Relaxed structures from a DFT study of interstitial H in amorphous InGaZnO4 of low density (4.75 g/cm³)

They can include metastable forms and reference structures, such as a clean host or a free molecule. Learned potentials proposed many of the starting structures, and made any amorphous part.

A periodic cell (Ga24HIn24O96Zn24, charge +1), relaxed in HSE06:
169
Lattice="13.7357 0 0 0 13.7357 0 0 0 13.7357" pbc="T T T"
Ga 9.718 1.833 0.088
O 13.037 3.167 0.09
O 4.62 4.907 0.092
Ga 3.171 6.065 0.1
O 3.656 7.745 0.083
O 7.907 1.224 0.227
Ga 9.284 5.032 0.2
O 9.222 9.588 0.162
Ga 13.134 11.67 0.182
O 6.596 7.429 0.319
O 9.127 12.438 0.28
Ga 6.252 5.656 0.543
Zn 2.76 9.412 0.534
O 1.671 5.342 0.737
O 10.165 3.498 0.799
O 6.417 11.889 0.798
O 11.98 12.904 0.876
In 1.309 3.206 1.011
Zn 8.32 8.068 0.98
Zn 5.248 8.509 0.953
O 1.013 11.597 1.015
In 4.285 1.912 1.074
O 1.026 8.912 1.341
O 9.131 6.367 1.441
O 4.019 13.557 1.413
O 0.641 0.963 1.526
Ga 11.96 3.784 1.485
In 8.353 10.966 1.524
Zn 2.054 13.246 1.506
In 0.04 6.257 1.623
O 11.714 5.589 1.749
O 9.893 1.023 1.974
O 4.198 9.665 1.959
Zn 7.887 0.866 2.208
O 2.838 2.773 2.297
Ga 10.757 13.197 2.256
O 0.095 4.131 2.449
O 6.333 5.392 2.379
O 7.743 9.266 2.501
Zn 5.501 12.323 2.568
Ga 10.3 6.079 2.835
O 5.353 2.641 2.89
O 8.148 2.726 2.857
In 0.912 10.482 2.856
O 9.811 11.743 2.869
O 11.649 2.815 3.041
Ga 6.76 3.791 3.162
O 6.664 13.677 3.254
Zn 0.1 0.166 3.362
Zn 3.793 3.929 3.352
Ga 9.862 2.735 3.473
O 13.682 7.034 3.461
O 1.522 12.567 3.45
O 12.731 10.156 3.556
O 12.003 13.171 3.661
O 10.485 7.607 3.803
Zn 12.316 8.334 3.84
Ga 4.056 9.658 3.78
O 9.732 4.693 3.967
Zn 8.693 8.658 4.021
O 4.621 11.42 4.041
In 5.899 6.579 4.071
In 13.307 3.27 4.206
Zn 5.559 1.075 4.266
O 4.182 5.386 4.348
O 2.262 9.931 4.372
In 11.137 11.16 4.36
O 7.808 6.996 4.65
O 4.623 8.116 4.605
O 6.835 4.51 4.923
In 3.01 12.401 4.926
O 3.769 0.6 4.96
O 13.588 1.379 4.976
O 9.993 1.64 4.959
Zn 11.585 0.524 5.192
Ga 0.034 6.509 5.222
Ga 8.566 5.36 5.273
O 9.805 9.715 5.345
Zn 3.422 6.684 5.519
O 13.511 4.709 5.597
O 1.609 7.181 5.811
O 12.512 7.718 5.815
O 5.7 1.932 6.083
In 10.542 7.882 6.189
O 11.163 12.014 6.206
Zn 1.837 9.758 6.292
Ga 3.837 1.535 6.528
Ga 6.639 3.435 6.471
O 9.505 6.187 6.639
O 8.482 3.713 6.701
O 2.526 11.542 6.716
Zn 0.347 0.929 6.846
In 9.797 2.135 6.923
O 11.509 0.847 7.166
Zn 10.04 10.683 7.163
O 2.385 0.617 7.41
Zn 13.185 4.113 7.429
O 3.403 2.979 7.539
O 3.606 6.277 7.473
O 11.231 3.614 7.656
O 13.621 12.918 7.653
Ga 11.8 12.835 7.796
In 1.714 7.026 7.894
O 1.333 9.054 7.948
O 6.113 4.204 8.022
O 10.176 8.945 7.981
O 0.068 2.382 8.224
In 9.762 4.979 8.263
O 0.132 5.666 8.349
In 1.781 12.482 8.412
In 4.124 4.663 8.566
O 10.428 11.881 8.683
O 9.579 1.68 8.967
In 2.086 2.147 9.005
In 11.778 2.01 9.103
O 10.971 6.233 9.453
Ga 6.799 3.864 9.722
Ga 12.79 6.183 9.726
In 10.885 8.346 9.731
O 2.402 4.144 9.797
O 8.512 4.498 9.821
O 12.926 8.044 9.923
O 11.836 13.722 9.888
O 1.58 0.291 10.03
O 1.965 7.22 9.993
In 0.995 9.134 10.031
O 1.625 11.156 10.004
O 6.834 2.058 10.287
Ga 10.317 12.63 10.324
Ga 8.612 1.516 10.497
O 5.245 4.534 10.472
O 11.626 3.347 10.618
Ga 1.581 5.55 10.609
Zn 13.538 0 10.746
O 3.6 1.89 10.757
O 8.843 13.494 11.084
Zn 5.337 1.102 11.186
Zn 9.949 4.125 11.18
O 13.607 5.297 11.181
H 3.541 6.335 11.517
O 10.696 8.439 11.736
O 10.726 11.475 11.722
Zn 13.05 3.484 11.85
Ga 2.216 1.172 11.855
O 0.354 1.678 11.874
O 2.972 5.671 11.935
O 8.976 2.571 12.013
In 4.094 3.683 11.99
In 1.791 11.562 12.034
O 5.791 13.159 11.97
O 0.879 9.596 12.121
O 13.627 12.682 12.438
O 10.24 5.504 12.478
Zn 11.464 6.873 12.671
O 2.702 13.359 12.695
Ga 10.583 9.935 12.77
O 11.113 1.032 12.938
O 5.364 2.25 13.01
Zn 7.203 2.795 12.969
O 3.433 10.721 13.009
Zn 10.676 12.909 13.023
In 7.561 13.116 12.951
O 2.659 2.56 13.218
In 4.542 12.352 13.435
O 7.539 4.588 13.547
Ga 13.713 8.886 13.54
In 13.077 0.936 13.622
O 13.043 7.213 13.61
O 12.25 10.082 13.707

A periodic cell (Ga24HIn24O96Zn24, charge +1), relaxed in r2SCAN:
169
Lattice="13.7357 0 0 0 13.7357 0 0 0 13.7357" pbc="T T T"
O 12.278 10.043 0.02
Ga 9.717 1.872 0.067
O 13.101 3.23 0.052
O 7.887 1.29 0.223
Ga 9.421 5.072 0.172
O 9.258 9.646 0.192
Ga 13.124 11.666 0.198
O 6.697 7.564 0.325
O 9.141 12.52 0.341
Zn 2.734 9.435 0.522
Ga 6.516 5.787 0.573
O 10.229 3.517 0.796
O 6.423 11.893 0.803
Zn 5.232 8.529 0.874
O 11.975 12.9 0.902
In 1.374 3.312 0.974
Zn 8.425 8.136 1.042
O 1.036 11.54 0.975
In 4.255 1.849 1.073
O 2.03 5.444 1.183
O 1.04 8.839 1.384
O 4.017 13.507 1.449
O 0.638 0.942 1.541
Ga 12.03 3.846 1.469
O 9.096 6.356 1.454
Zn 2.037 13.227 1.468
In 8.345 11.017 1.556
O 11.743 5.664 1.701
In 0.18 6.327 1.693
O 4.176 9.629 1.931
O 9.89 1.067 1.984
Zn 7.868 0.893 2.191
O 2.807 2.734 2.329
O 6.172 5.338 2.306
Ga 10.744 13.225 2.274
O 0.103 4.186 2.408
O 7.762 9.3 2.534
Zn 5.492 12.324 2.574
O 8.149 2.765 2.798
Ga 10.332 6.085 2.826
O 5.321 2.613 2.867
In 0.908 10.465 2.86
O 9.786 11.789 2.915
O 11.7 2.821 2.999
Ga 6.719 3.764 3.126
O 6.665 13.684 3.238
Zn 0.095 0.164 3.338
Zn 3.721 3.959 3.329
Ga 9.89 2.72 3.39
O 1.502 12.545 3.424
O 13.666 7.052 3.536
O 12.709 10.158 3.53
O 12.002 13.181 3.678
O 10.486 7.609 3.81
Ga 4.058 9.639 3.758
O 9.77 4.679 3.936
Zn 12.3 8.35 3.876
Zn 8.699 8.658 4.038
O 4.626 11.399 4.024
In 5.871 6.553 4.056
Zn 5.524 1.064 4.236
In 13.353 3.28 4.177
O 4.16 5.352 4.387
O 2.271 9.919 4.366
In 11.128 11.166 4.378
O 7.81 6.963 4.554
O 4.604 8.099 4.599
O 3.751 0.562 4.943
O 10.008 1.649 4.905
O 6.816 4.508 4.873
In 2.981 12.352 4.921
O 13.606 1.38 4.968
Zn 11.622 0.579 5.178
Ga 8.569 5.333 5.217
Ga 0.034 6.54 5.3
O 9.784 9.704 5.363
Zn 3.385 6.69 5.499
O 13.566 4.714 5.582
O 1.61 7.288 5.84
O 12.506 7.759 5.866
O 5.667 1.939 6.039
In 10.522 7.87 6.219
Zn 1.834 9.649 6.28
O 11.176 11.944 6.251
Ga 6.607 3.438 6.44
Ga 3.809 1.517 6.504
O 9.458 6.175 6.608
O 8.456 3.707 6.661
O 2.483 11.471 6.704
Zn 0.362 0.897 6.822
In 9.765 2.116 6.881
O 11.469 0.819 7.145
Zn 10.038 10.649 7.193
O 2.365 0.58 7.398
Zn 13.173 4.078 7.387
O 3.608 6.265 7.439
O 3.381 2.956 7.53
O 11.219 3.598 7.609
O 13.6 12.922 7.662
Ga 11.777 12.815 7.811
In 1.736 6.998 7.946
O 6.097 4.194 8.008
O 10.11 8.919 8.019
O 1.382 9.039 7.996
O 0.05 2.36 8.194
In 9.734 4.956 8.233
O 0.077 5.689 8.217
In 1.759 12.428 8.402
In 4.098 4.657 8.558
O 10.393 11.858 8.708
O 9.549 1.691 8.949
In 2.058 2.12 8.999
In 11.761 1.992 9.069
O 10.949 6.217 9.414
Ga 12.785 6.171 9.635
Ga 6.774 3.868 9.719
O 2.381 4.134 9.798
O 8.487 4.513 9.822
In 10.866 8.328 9.765
O 12.919 8.027 9.899
O 11.81 13.701 9.88
O 1.555 0.247 10.041
O 1.586 11.139 10.022
O 1.948 7.165 10.057
In 1 9.1 10.063
O 6.827 2.068 10.307
Ga 10.302 12.609 10.35
Ga 8.615 1.53 10.501
O 5.214 4.538 10.471
O 11.597 3.306 10.603
O 3.569 1.811 10.74
Zn 13.503 13.716 10.739
Ga 1.587 5.527 10.754
Zn 9.949 4.142 11.143
O 13.518 5.301 11.121
O 8.842 13.507 11.109
Zn 5.346 1.151 11.231
O 0.332 1.673 11.844
Zn 13.033 3.486 11.811
O 10.793 8.38 11.796
O 10.725 11.459 11.757
Ga 2.173 1.1 11.85
In 3.904 3.629 11.86
O 8.979 2.6 12.011
In 1.77 11.548 12.049
O 5.779 13.216 12.012
O 0.887 9.581 12.146
O 2.544 5.175 12.255
O 10.367 5.5 12.434
O 13.596 12.683 12.446
H 5.11 5.802 12.478
Zn 11.713 6.766 12.569
Ga 10.631 9.899 12.794
O 2.669 13.33 12.757
O 11.117 1.042 12.942
Zn 7.184 2.863 12.948
O 5.324 2.398 13.012
O 3.448 10.7 12.984
Zn 10.689 12.912 13.037
In 7.571 13.154 12.97
O 2.656 2.419 13.275
O 4.913 5.365 13.328
In 4.545 12.326 13.448
O 7.664 4.644 13.501
In 13.085 0.968 13.636
O 13.263 7.115 13.555
O 3.66 7.849 13.617
Ga 0.008 8.861 13.564
Ga 3.087 6.195 13.665

A periodic cell (Ga24HIn24O96Zn24, charge +1), relaxed in HSE06:
169
Lattice="13.7357 0 0 0 13.7357 0 0 0 13.7357" pbc="T T T"
Ga 9.723 1.86 0.079
O 13.105 3.22 0.064
O 7.898 1.272 0.224
Ga 9.406 5.058 0.181
O 9.266 9.649 0.172
Ga 13.148 11.67 0.2
O 6.691 7.551 0.32
O 9.135 12.506 0.319
Zn 2.722 9.44 0.533
Ga 6.51 5.782 0.591
O 10.23 3.511 0.788
Zn 5.2 8.517 0.81
O 6.425 11.891 0.792
O 11.985 12.893 0.898
In 1.374 3.326 0.963
Zn 8.415 8.142 1.022
O 1.031 11.546 1.024
In 4.244 1.852 1.061
O 1.961 5.46 1.108
O 9.105 6.362 1.444
O 1.02 8.865 1.381
O 4.01 13.518 1.42
Ga 12.024 3.834 1.471
In 8.366 11.011 1.538
Zn 2.039 13.215 1.527
O 0.634 0.925 1.555
O 11.736 5.644 1.719
In 0.14 6.321 1.686
O 4.165 9.576 1.938
O 9.898 1.054 1.986
Zn 7.885 0.888 2.201
O 2.825 2.771 2.292
O 6.185 5.344 2.329
Ga 10.76 13.221 2.271
O 0.104 4.17 2.408
O 7.79 9.312 2.522
Zn 5.512 12.316 2.567
O 8.154 2.766 2.801
Ga 10.32 6.088 2.827
O 5.33 2.61 2.87
In 0.897 10.46 2.885
O 9.803 11.781 2.897
O 11.681 2.841 3.013
Ga 6.726 3.763 3.135
O 6.672 13.678 3.241
Zn 3.756 3.943 3.342
Zn 0.096 0.155 3.362
Ga 9.88 2.741 3.417
O 13.654 7.044 3.525
O 1.509 12.539 3.465
O 12.708 10.158 3.566
O 11.996 13.181 3.685
O 10.472 7.608 3.807
Ga 4.05 9.621 3.756
O 9.749 4.694 3.943
Zn 12.289 8.342 3.883
Zn 8.684 8.655 4.045
O 4.617 11.384 4.006
In 5.867 6.546 4.078
In 13.344 3.282 4.17
Zn 5.546 1.058 4.254
O 4.174 5.345 4.401
O 2.269 9.912 4.376
In 11.118 11.168 4.379
O 7.789 6.964 4.588
O 4.61 8.093 4.606
O 9.996 1.672 4.927
O 6.826 4.493 4.883
In 3.007 12.347 4.928
O 3.774 0.547 4.965
O 13.595 1.395 4.966
Zn 11.604 0.592 5.172
Ga 8.564 5.343 5.237
Ga 0.021 6.526 5.289
O 9.783 9.702 5.367
Zn 3.393 6.681 5.517
O 13.529 4.704 5.573
O 1.601 7.225 5.843
O 12.486 7.733 5.857
O 5.689 1.925 6.062
In 10.517 7.88 6.223
O 11.156 11.95 6.241
Zn 1.853 9.692 6.305
Ga 3.828 1.505 6.518
Ga 6.619 3.431 6.45
O 9.465 6.184 6.621
O 8.461 3.712 6.673
O 2.509 11.502 6.719
Zn 0.348 0.907 6.828
In 9.77 2.131 6.899
O 11.47 0.827 7.147
Zn 10.011 10.661 7.194
O 2.366 0.592 7.4
Zn 13.165 4.09 7.392
O 3.402 2.949 7.529
O 3.615 6.27 7.463
O 11.208 3.603 7.634
O 13.598 12.913 7.646
Ga 11.775 12.819 7.791
In 1.737 6.992 7.938
O 6.1 4.191 8.009
O 10.12 8.925 8.019
O 1.389 9.024 7.992
O 0.044 2.367 8.197
In 9.744 4.976 8.243
O 0.076 5.7 8.219
In 1.752 12.452 8.403
In 4.109 4.652 8.551
O 10.398 11.876 8.699
O 9.55 1.68 8.948
In 2.057 2.131 8.98
In 11.757 1.992 9.074
O 10.968 6.225 9.417
Ga 12.805 6.185 9.648
Ga 6.781 3.87 9.714
In 10.877 8.325 9.75
O 2.383 4.134 9.751
O 8.494 4.51 9.813
O 12.921 8.041 9.903
O 11.816 13.713 9.881
O 1.542 0.272 10.018
O 1.932 7.164 10.044
O 1.601 11.137 10.003
In 1.008 9.1 10.054
O 6.829 2.069 10.295
Ga 10.305 12.625 10.337
Ga 8.611 1.528 10.496
O 5.219 4.528 10.467
O 11.594 3.287 10.614
O 3.568 1.821 10.733
Ga 1.606 5.514 10.723
Zn 13.503 13.715 10.758
O 13.549 5.28 11.101
O 8.842 13.508 11.099
Zn 5.344 1.135 11.201
Zn 9.949 4.133 11.155
O 10.732 11.482 11.743
Ga 2.176 1.101 11.837
Zn 13.037 3.48 11.813
O 10.765 8.412 11.767
O 0.336 1.658 11.865
In 3.925 3.612 11.858
O 8.974 2.588 12.011
In 1.796 11.539 12.023
O 5.796 13.212 12.005
O 0.894 9.584 12.136
O 2.59 5.167 12.206
O 10.339 5.505 12.445
H 5.109 5.795 12.501
O 13.636 12.672 12.454
Zn 11.635 6.819 12.6
O 2.713 13.316 12.675
Ga 10.631 9.925 12.773
O 11.133 1.043 12.967
O 5.32 2.391 13.018
Zn 7.187 2.847 12.965
O 3.449 10.714 13.003
Zn 10.696 12.916 13.045
In 7.574 13.149 12.963
O 2.65 2.42 13.268
O 4.904 5.375 13.352
In 4.549 12.338 13.43
O 7.65 4.627 13.535
In 13.099 0.965 13.65
Ga 3.067 6.196 13.628
O 13.2 7.147 13.577
O 3.622 7.851 13.578
Ga 0.003 8.873 13.556
O 12.281 10.063 13.726

A periodic cell (Ga24HIn24O96Zn24, charge -1), relaxed in r2SCAN:
169
Lattice="13.7357 0 0 0 13.7357 0 0 0 13.7357" pbc="T T T"
Ga 9.734 1.839 0.106
O 13.07 3.225 0.073
O 4.661 4.951 0.095
Ga 13.091 11.688 0.119
Ga 9.322 5.056 0.228
O 9.2 9.553 0.207
O 9.212 12.458 0.235
O 7.905 1.261 0.27
O 6.603 7.452 0.342
Ga 6.279 5.668 0.54
Zn 2.711 9.391 0.456
O 10.194 3.511 0.813
O 6.434 11.902 0.809
O 11.958 12.938 0.774
Zn 5.166 8.458 0.882
O 0.995 11.588 0.934
In 1.353 3.264 1.034
In 4.275 1.897 1.111
O 1.874 5.405 1.098
Zn 8.301 8.066 1.074
O 1.007 8.879 1.345
Zn 2.027 13.264 1.419
O 0.623 0.967 1.512
Ga 12.002 3.821 1.501
O 9.136 6.371 1.49
In 8.363 10.99 1.514
O 4.025 13.527 1.456
O 11.74 5.639 1.747
In 0.114 6.307 1.676
O 4.144 9.625 1.906
O 9.903 1.036 1.968
Zn 7.905 0.88 2.232
Ga 10.747 13.172 2.15
O 2.808 2.723 2.403
O 6.4 5.412 2.377
O 0.071 4.136 2.455
O 7.75 9.297 2.561
Zn 5.489 12.349 2.566
In 0.911 10.498 2.808
O 5.362 2.665 2.883
O 8.163 2.731 2.894
Ga 10.338 6.093 2.868
O 9.806 11.752 2.863
O 11.665 2.815 3.037
Ga 6.772 3.807 3.171
Zn 0.076 0.178 3.324
Zn 3.748 3.99 3.318
O 6.676 13.681 3.252
O 1.51 12.568 3.388
Ga 9.892 2.712 3.483
O 13.682 7.061 3.523
O 12.731 10.18 3.536
O 11.991 13.179 3.591
Ga 4.046 9.654 3.732
O 10.51 7.629 3.838
Zn 12.331 8.371 3.88
O 9.774 4.699 3.997
Zn 8.745 8.688 4.048
O 4.616 11.412 4.002
In 5.936 6.611 4.052
Zn 5.571 1.104 4.239
In 13.333 3.234 4.222
O 4.2 5.422 4.311
O 2.259 9.932 4.341
In 11.157 11.213 4.371
O 4.64 8.144 4.596
O 7.849 7.022 4.66
O 3.804 0.572 4.939
O 6.841 4.545 4.927
In 2.977 12.388 4.893
O 13.623 1.339 4.962
O 9.997 1.596 4.955
Zn 11.526 0.355 5.25
Ga 8.598 5.373 5.296
Ga 0.054 6.538 5.29
O 9.843 9.765 5.377
Zn 3.437 6.709 5.486
O 13.566 4.717 5.581
O 1.645 7.252 5.823
O 12.547 7.785 5.853
O 5.737 1.934 6.046
O 11.18 12.169 6.201
In 10.572 7.924 6.253
Zn 1.854 9.691 6.263
Ga 3.854 1.51 6.507
Ga 6.667 3.439 6.459
O 8.519 3.747 6.676
O 9.51 6.229 6.674
O 2.519 11.505 6.685
Zn 0.288 0.92 6.848
In 9.856 2.171 6.915
O 11.563 0.916 7.162
Zn 10.114 10.789 7.162
O 2.389 0.613 7.385
Zn 13.238 4.134 7.419
O 3.683 6.29 7.422
O 3.496 2.954 7.534
O 13.608 12.889 7.621
O 11.273 3.67 7.658
In 1.79 6.996 7.931
O 6.166 4.209 8.018
O 1.427 9.046 7.964
O 10.24 9.046 8.011
Ga 11.79 12.981 8.048
O 0.118 2.423 8.188
O 0.039 5.812 8.174
In 9.785 5.003 8.302
In 1.774 12.483 8.382
In 4.166 4.678 8.568
O 10.317 11.981 8.686
O 9.585 1.777 8.978
In 2.12 2.178 8.992
In 11.819 2.084 9.137
O 10.984 6.301 9.447
O 2.326 4.26 9.578
Ga 6.826 3.827 9.728
Ga 12.825 6.246 9.664
O 11.988 0.11 9.776
In 10.898 8.407 9.784
O 8.509 4.541 9.858
O 12.948 8.105 9.931
O 1.672 0.299 10.044
O 1.983 7.215 10.034
In 1.044 9.138 10.039
O 1.652 11.166 9.999
H 8.239 10.817 10.14
O 6.863 2.011 10.267
Ga 9.407 11.837 10.279
Ga 8.655 1.446 10.498
O 5.269 4.49 10.467
O 11.624 3.422 10.65
Zn 13.596 0.054 10.687
Ga 1.663 5.555 10.719
O 3.598 1.963 10.795
O 13.594 5.341 11.101
Zn 5.348 1.158 11.222
Zn 9.924 4.109 11.204
O 8.797 13.438 11.16
O 10.614 11.337 11.652
Zn 13.082 3.561 11.844
O 10.732 8.368 11.803
Ga 2.235 1.195 11.887
O 0.389 1.735 11.855
O 8.968 2.543 12.013
In 1.768 11.59 12.034
O 5.763 13.198 12
In 4.108 3.721 12.051
O 0.891 9.607 12.138
O 2.621 5.168 12.183
O 13.604 12.7 12.374
O 10.261 5.497 12.486
Zn 11.574 6.783 12.637
Zn 10.624 12.98 12.664
Ga 10.557 9.887 12.808
O 2.665 13.371 12.768
O 11.107 1.079 12.879
O 5.393 2.263 13.032
Zn 7.218 2.816 12.97
O 3.433 10.716 12.978
In 7.545 13.151 13.009
O 2.704 2.438 13.353
In 4.527 12.349 13.449
O 7.581 4.609 13.541
Ga 13.701 8.877 13.529
In 13.069 0.968 13.586
O 13.144 7.157 13.574
Ga 3.141 6.058 13.709
O 3.61 7.761 13.657
O 12.238 10.067 13.712

A periodic cell (Ga24HIn24O96Zn24, charge -1), relaxed in HSE06:
169
Lattice="13.7357 0 0 0 13.7357 0 0 0 13.7357" pbc="T T T"
Ga 9.739 1.821 0.117
O 13.069 3.211 0.085
O 4.651 4.963 0.095
Ga 13.115 11.686 0.119
Ga 9.312 5.043 0.234
O 9.214 9.548 0.189
O 9.194 12.436 0.212
O 7.91 1.244 0.269
O 6.599 7.439 0.336
Ga 6.271 5.662 0.548
Zn 2.708 9.4 0.469
O 10.195 3.502 0.8
Zn 5.146 8.45 0.829
O 6.435 11.897 0.801
O 11.962 12.923 0.761
In 1.352 3.259 1.033
O 1.825 5.402 1.042
O 0.987 11.6 0.983
In 4.267 1.898 1.102
Zn 8.298 8.064 1.054
O 0.996 8.914 1.342
O 4.018 13.535 1.432
O 0.614 0.956 1.521
Ga 11.991 3.804 1.502
O 9.141 6.367 1.484
In 8.381 10.978 1.494
Zn 2.025 13.258 1.472
In 0.086 6.287 1.67
O 11.733 5.617 1.761
O 4.143 9.591 1.911
O 9.912 1.012 1.954
Ga 10.767 13.164 2.147
Zn 7.928 0.881 2.245
O 2.823 2.74 2.38
O 6.385 5.41 2.388
O 0.068 4.113 2.453
O 7.775 9.304 2.544
Zn 5.51 12.345 2.561
In 0.902 10.498 2.834
O 9.825 11.737 2.839
O 5.372 2.657 2.884
O 8.177 2.743 2.889
Ga 10.331 6.096 2.867
O 11.639 2.836 3.055
Ga 6.776 3.805 3.174
Zn 3.776 3.973 3.329
O 6.687 13.679 3.257
Zn 0.078 0.172 3.356
O 1.518 12.564 3.427
Ga 9.879 2.761 3.534
O 13.671 7.048 3.508
O 12.733 10.177 3.569
O 11.985 13.179 3.597
Ga 4.042 9.642 3.73
O 10.497 7.63 3.832
Zn 12.325 8.36 3.881
O 9.759 4.72 4.013
O 4.611 11.402 3.99
In 5.927 6.6 4.065
Zn 8.727 8.684 4.053
In 13.322 3.23 4.215
Zn 5.592 1.097 4.258
O 4.215 5.406 4.334
O 2.26 9.928 4.35
In 11.146 11.205 4.365
O 4.643 8.135 4.593
O 7.823 7.022 4.682
O 6.852 4.529 4.931
In 3.007 12.392 4.898
O 3.827 0.565 4.964
O 13.638 1.36 4.958
O 9.971 1.621 4.983
Zn 11.465 0.336 5.253
Ga 8.587 5.388 5.316
Ga 0.042 6.519 5.273
O 9.842 9.759 5.378
Zn 3.446 6.696 5.506
O 13.517 4.707 5.569
O 1.637 7.175 5.826
O 12.529 7.757 5.841
O 5.757 1.925 6.071
O 11.153 12.175 6.18
In 10.57 7.934 6.255
Zn 1.876 9.744 6.287
Ga 3.873 1.506 6.525
Ga 6.676 3.438 6.469
O 8.522 3.757 6.688
O 9.508 6.247 6.685
O 2.541 11.544 6.696
Zn 0.265 0.933 6.848
In 9.856 2.186 6.94
O 11.559 0.923 7.16
Zn 10.098 10.801 7.16
O 2.401 0.627 7.394
Zn 13.229 4.144 7.417
O 3.691 6.3 7.449
O 3.512 2.955 7.539
O 13.607 12.887 7.611
O 11.259 3.677 7.683
In 1.791 6.993 7.921
O 6.167 4.212 8.019
O 1.442 9.035 7.955
O 10.257 9.052 8.009
Ga 11.794 12.996 8.052
O 0.114 2.433 8.19
O 0.051 5.81 8.182
In 9.792 5.028 8.309
In 1.77 12.512 8.382
In 4.173 4.679 8.568
O 10.325 11.995 8.679
O 9.587 1.762 8.981
In 2.119 2.188 8.977
In 11.817 2.093 9.143
O 11.005 6.31 9.442
O 2.335 4.258 9.559
Ga 6.831 3.836 9.724
Ga 12.846 6.259 9.668
O 12.013 0.13 9.762
O 8.519 4.54 9.847
In 10.914 8.404 9.767
O 12.957 8.118 9.918
O 1.665 0.324 10.023
O 1.969 7.215 10.02
In 1.054 9.139 10.026
O 1.662 11.168 9.979
H 8.23 10.829 10.101
O 6.863 2.021 10.259
Ga 9.4 11.854 10.265
Ga 8.646 1.446 10.496
O 5.274 4.489 10.464
Zn 13.603 0.056 10.708
O 11.626 3.409 10.661
Ga 1.675 5.549 10.7
O 3.595 1.974 10.799
O 13.612 5.334 11.091
O 8.777 13.438 11.149
Zn 5.345 1.159 11.21
Zn 9.924 4.102 11.215
O 10.601 11.345 11.634
O 10.726 8.387 11.773
Ga 2.241 1.198 11.884
O 0.393 1.721 11.879
Zn 13.085 3.559 11.851
O 8.964 2.532 12.011
In 4.12 3.721 12.049
In 1.792 11.581 12.006
O 5.769 13.205 12.004
O 0.896 9.608 12.126
O 2.651 5.17 12.152
O 13.639 12.683 12.378
O 10.245 5.499 12.496
Zn 11.531 6.815 12.652
Zn 10.619 12.973 12.675
O 2.697 13.359 12.702
Ga 10.561 9.898 12.787
O 11.115 1.067 12.895
O 5.387 2.271 13.04
Zn 7.223 2.803 12.987
O 3.434 10.73 12.989
In 7.54 13.146 13.007
O 2.699 2.437 13.354
In 4.527 12.361 13.435
Ga 13.704 8.883 13.524
In 13.073 0.963 13.597
O 7.572 4.596 13.566
O 13.105 7.179 13.599
O 3.578 7.758 13.642
Ga 3.125 6.053 13.689
O 12.246 10.079 13.681
